Relaxed point defects in CaNb6Zr20N27 (R-3m)

Each is one defect in a periodic cell, named by the atoms that it adds and removes. Nearby atoms may have rearranged, and its site needn't be the most stable one. Unless it was free, the lattice is the bulk crystal's, which may come from another functional.

One N vacancy (CaN26Nb6Zr20), relaxed in r2SCAN:
53
Lattice="-4.8376 2.793 7.8584 -4.8376 -2.793 -7.8584 0 -5.586 7.8584" pbc="T T T"
N -4.836 -2.794 -3.941
Zr -4.837 -6.517 -2.567
Zr -6.449 -3.721 -2.591
Zr -8.058 -0.934 -2.603
Zr -4.84 -0.934 -2.591
Zr -1.612 -0.932 -2.567
N -4.84 -4.653 -1.29
N -6.467 -1.852 -1.272
N -3.228 -1.861 -1.29
Nb -3.201 -5.524 -0.028
Zr -4.831 -2.797 -0.008
Nb -1.654 -2.845 -0.028
Ca -0.002 0.001 0.003
N -4.813 -6.455 1.303
N -6.433 -3.704 1.298
N -3.233 -3.719 1.337
N -8.006 -0.963 1.304
N -4.846 -0.955 1.298
N -1.654 -0.983 1.303
Zr -4.87 -4.658 2.583
Zr -8.059 -4.64 2.601
Zr -6.446 -1.864 2.588
Zr -3.239 -1.832 2.583
Zr -4.848 0.92 2.601
N -3.227 -5.572 3.922
N -8.068 -2.781 3.935
N -4.825 -2.801 3.923
N -1.626 -2.798 3.922
N -6.463 -0.001 3.935
N -6.435 -5.575 3.951
N -3.227 -0.019 3.951
Zr -6.452 -3.721 5.268
Zr -3.236 -3.717 5.287
Zr -8.04 -0.944 5.258
Zr -4.842 -0.931 5.268
N -4.838 -4.65 6.536
N -8.005 -4.64 6.549
N -1.656 -4.63 6.536
N -6.423 -1.877 6.548
N -3.229 -1.864 6.536
N -4.822 0.873 6.549
Nb -6.381 -5.568 7.876
Nb -3.255 -5.538 7.882
Zr -4.839 -2.792 7.861
Nb -1.669 -2.791 7.882
Nb -3.207 -0.069 7.876
N -6.48 -3.719 9.143
N -4.857 -0.908 9.143
Zr -8.063 -4.651 10.429
Zr -1.635 -4.642 10.418
Zr -6.433 -1.872 10.442
Zr -4.842 0.929 10.429
N -4.858 -2.781 11.821
